Relaxed structures: P-3m1 ZrS2(0001) on Fm-3m PbTe(100)

9 cells of ZrS2(0001) on 5 of PbTe(100), with [1-100] along [001]; the film is strained by +2.2% and −1.7% in the plane and +0.0% along its normal. The learned potential PET-MAD placed the film on the substrate, for up to three pairs of terminations. DFT then relaxed up to 6 Å on each side of the interface, with the rest of the substrate held and the rest of the film rigid, and the same atoms of each slab alone.

The interface (35 Pb, 72 S, 35 Te and 36 Zr atoms), relaxed in r2SCAN+rVV10:
178
Lattice="4.6017 4.6017 0 -13.8051 9.2034 0 0 0 56" pbc="T T F"
Te -2.306 2.303 6.504
Te 2.296 2.303 6.504
Te -6.907 6.905 6.504
Te -2.306 6.905 6.504
Te -6.907 11.506 6.504
Pb -0.006 0.011 6.654
Pb -4.607 4.613 6.654
Pb -0.006 4.613 6.654
Pb -9.209 9.214 6.654
Pb -4.607 9.214 6.654
Pb -2.298 2.302 9.626
Pb 2.304 2.302 9.626
Pb -6.9 6.903 9.626
Pb -2.298 6.903 9.626
Pb -6.9 11.505 9.626
Te -4.602 4.597 9.726
Te 0 4.597 9.726
Te -9.204 9.199 9.726
Te -4.602 9.199 9.726
Te -9.204 13.801 9.726
Pb 0 0 13.019
Te -2.301 2.301 13.019
Te 2.301 2.301 13.019
Pb -4.602 4.602 13.019
Pb 0 4.602 13.019
Te -6.902 6.902 13.019
Te -2.301 6.902 13.019
Pb -9.203 9.203 13.019
Pb -4.602 9.203 13.019
Te -6.902 11.504 13.019
Te 0 0 16.273
Pb -2.301 2.301 16.273
Pb 2.301 2.301 16.273
Te -4.602 4.602 16.273
Te 0 4.602 16.273
Pb -6.902 6.902 16.273
Pb -2.301 6.902 16.273
Te -9.203 9.203 16.273
Te -4.602 9.203 16.273
Pb -6.902 11.504 16.273
Pb 0 0 19.527
Te -2.301 2.301 19.527
Te 2.301 2.301 19.527
Pb -4.602 4.602 19.527
Pb 0 4.602 19.527
Te -6.902 6.902 19.527
Te -2.301 6.902 19.527
Pb -9.203 9.203 19.527
Pb -4.602 9.203 19.527
Te -6.902 11.504 19.527
Te -0.01 4.587 22.81
Te -9.219 9.183 22.837
Te -4.608 9.187 22.807
Te -9.214 13.783 22.832
Pb -2.295 2.29 22.875
Pb 2.295 2.294 22.87
Te -4.618 4.577 22.851
Pb -6.901 6.898 22.875
Pb -2.307 6.888 22.866
Pb -6.902 11.487 22.868
Pb 0.037 0.038 25.943
Pb 0.051 4.627 25.929
Te -2.325 6.872 25.946
Pb -9.152 9.224 25.947
Pb -4.559 9.239 25.927
Te -6.912 11.464 25.95
Te -2.303 2.274 25.961
Te 2.272 2.286 25.952
Pb -4.559 4.63 25.955
Te -6.916 6.89 25.961
S 0.106 1.531 29.182
S -2.453 4.101 29.192
S 1.126 5.111 29.182
S -4.999 6.645 29.189
S -1.417 7.679 29.212
S -11.139 8.194 29.207
S -7.568 9.205 29.183
S -3.988 10.224 29.182
S -10.107 11.763 29.204
Zr -0.402 3.586 30.637
Zr 3.184 4.607 30.64
Zr -6.526 5.122 30.644
Zr 0.627 7.175 30.646
Zr -9.092 7.682 30.641
Zr -5.513 8.695 30.637
Zr -2.948 6.15 30.658
Zr -11.638 10.238 30.653
Zr -8.063 11.264 30.655
S -1.911 2.07 32.072
S 1.661 3.098 32.072
S -4.465 4.634 32.083
S -0.883 5.646 32.076
S -7.027 7.186 32.072
S -3.452 8.215 32.075
S -9.575 9.742 32.082
S -5.999 10.758 32.073
S -8.56 13.329 32.081
S 0.155 1.582 35.05
S -2.402 4.139 35.05
S 1.177 5.161 35.05
S -4.958 6.695 35.05
S -1.379 7.718 35.05
S -11.094 8.229 35.05
S -7.515 9.252 35.05
S -3.936 10.274 35.05
S -10.071 11.808 35.05
Zr -3.925 2.617 36.487
Zr -0.346 3.64 36.487
Zr 3.233 4.662 36.487
Zr -6.481 5.173 36.487
Zr -2.902 6.196 36.487
Zr -9.038 7.73 36.487
Zr -5.459 8.753 36.487
Zr -11.594 10.287 36.487
Zr -8.015 11.309 36.487
S -1.873 2.115 37.923
S 1.706 3.138 37.923
S -4.43 4.671 37.923
S -0.851 5.694 37.923
S -6.986 7.228 37.923
S -3.407 8.251 37.923
S -13.122 8.762 37.923
S -9.543 9.784 37.923
S -5.964 10.807 37.923
S 0.155 1.582 40.908
S -2.402 4.139 40.908
S 1.177 5.161 40.908
S -4.958 6.695 40.908
S -1.379 7.718 40.908
S -11.094 8.229 40.908
S -7.515 9.252 40.908
S -3.936 10.274 40.908
S -10.071 11.808 40.908
Zr -3.925 2.617 42.345
Zr -0.346 3.64 42.345
Zr 3.233 4.662 42.345
Zr -6.481 5.173 42.345
Zr -2.902 6.196 42.345
Zr -9.038 7.73 42.345
Zr -5.459 8.753 42.345
Zr -11.594 10.287 42.345
Zr -8.015 11.309 42.345
S -1.873 2.115 43.782
S 1.706 3.138 43.782
S -4.43 4.671 43.782
S -0.851 5.694 43.782
S -6.986 7.228 43.782
S -3.407 8.251 43.782
S -13.122 8.762 43.782
S -9.543 9.784 43.782
S -5.964 10.807 43.782
S 0.187 1.625 46.708
S -2.369 4.181 46.708
S 1.21 5.204 46.708
S -8.505 5.715 46.708
S -4.926 6.737 46.708
S -1.346 7.76 46.708
S -11.061 8.271 46.708
S -7.482 9.294 46.708
S -10.038 11.851 46.708
Zr -3.893 2.654 48.141
Zr -0.314 3.677 48.141
Zr 3.265 4.699 48.141
Zr -6.45 5.21 48.141
Zr -2.871 6.233 48.141
Zr -9.006 7.767 48.141
Zr -5.427 8.79 48.141
Zr -11.563 10.323 48.141
Zr -7.984 11.346 48.141
S -1.837 2.16 49.577
S 1.742 3.183 49.577
S -4.394 4.716 49.577
S -0.814 5.739 49.577
S -6.95 7.273 49.577
S -3.371 8.296 49.577
S -13.086 8.807 49.577
S -9.507 9.829 49.577
S -5.927 10.852 49.577

The strained slab of P-3m1 ZrS2(0001) alone (72 S and 36 Zr atoms), relaxed in r2SCAN+rVV10:
108
Lattice="4.6017 4.6017 0 -13.8051 9.2034 0 0 0 33.6" pbc="T T F"
S 0.093 1.517 6.64
S -2.463 4.075 6.639
S 1.116 5.097 6.638
S -5.02 6.632 6.639
S -1.441 7.654 6.639
S -11.156 8.166 6.641
S -7.577 9.19 6.64
S -3.998 10.211 6.638
S -10.132 11.743 6.641
Zr -0.405 3.571 8.075
Zr 3.174 4.594 8.074
Zr -6.539 5.107 8.074
Zr -2.961 6.129 8.077
Zr 0.618 7.151 8.076
Zr -9.094 7.663 8.074
Zr -5.517 8.687 8.075
Zr -11.652 10.219 8.078
Zr -8.072 11.244 8.081
S -1.928 2.055 9.508
S 1.65 3.079 9.508
S -4.485 4.612 9.508
S -0.905 5.635 9.508
S -7.041 7.168 9.508
S -3.462 8.192 9.508
S -9.597 9.724 9.51
S -6.017 10.748 9.51
S -8.576 13.305 9.51
S 0.129 1.561 12.434
S -2.427 4.118 12.434
S 1.152 5.14 12.434
S -4.984 6.674 12.434
S -1.405 7.697 12.434
S -11.119 8.208 12.434
S -7.54 9.231 12.434
S -3.961 10.253 12.434
S -10.097 11.787 12.434
Zr -0.371 3.618 13.871
Zr 3.208 4.641 13.871
Zr -6.507 5.152 13.871
Zr -2.928 6.175 13.871
Zr 0.651 7.198 13.871
Zr -9.063 7.709 13.871
Zr -5.484 8.732 13.871
Zr -11.62 10.265 13.871
Zr -8.041 11.288 13.871
S -1.899 2.094 15.308
S 1.68 3.116 15.308
S -4.455 4.65 15.308
S -0.876 5.673 15.308
S -7.012 7.207 15.308
S -3.433 8.229 15.308
S -9.568 9.763 15.308
S -5.989 10.786 15.308
S -8.546 13.342 15.308
S 0.129 1.561 18.293
S -2.427 4.118 18.293
S 1.152 5.14 18.293
S -4.984 6.674 18.293
S -1.405 7.697 18.293
S -11.119 8.208 18.293
S -7.54 9.231 18.293
S -3.961 10.253 18.293
S -10.097 11.787 18.293
Zr -0.371 3.618 19.729
Zr 3.208 4.641 19.729
Zr -6.507 5.152 19.729
Zr -2.928 6.175 19.729
Zr 0.651 7.198 19.729
Zr -9.063 7.709 19.729
Zr -5.484 8.732 19.729
Zr -11.62 10.265 19.729
Zr -8.041 11.288 19.729
S -1.899 2.094 21.166
S 1.68 3.116 21.166
S -4.455 4.65 21.166
S -0.876 5.673 21.166
S -7.012 7.207 21.166
S -3.433 8.229 21.166
S -9.568 9.763 21.166
S -5.989 10.786 21.166
S -8.546 13.342 21.166
S 0.162 1.603 24.093
S -2.394 4.16 24.093
S 1.185 5.183 24.093
S -8.53 5.694 24.093
S -4.951 6.716 24.093
S -1.372 7.739 24.093
S -11.086 8.25 24.093
S -7.507 9.273 24.093
S -10.064 11.829 24.093
Zr -3.918 2.633 25.526
Zr -0.339 3.655 25.526
Zr 3.24 4.678 25.526
Zr -6.475 5.189 25.526
Zr -2.896 6.212 25.526
Zr -9.031 7.746 25.526
Zr -5.452 8.768 25.526
Zr -11.588 10.302 25.526
Zr -8.009 11.325 25.526
S -1.862 2.139 26.962
S 1.717 3.161 26.962
S -4.419 4.695 26.962
S -0.84 5.718 26.962
S -6.975 7.252 26.962
S -3.396 8.274 26.962
S -13.111 8.786 26.962
S -9.532 9.808 26.962
S -5.953 10.831 26.962
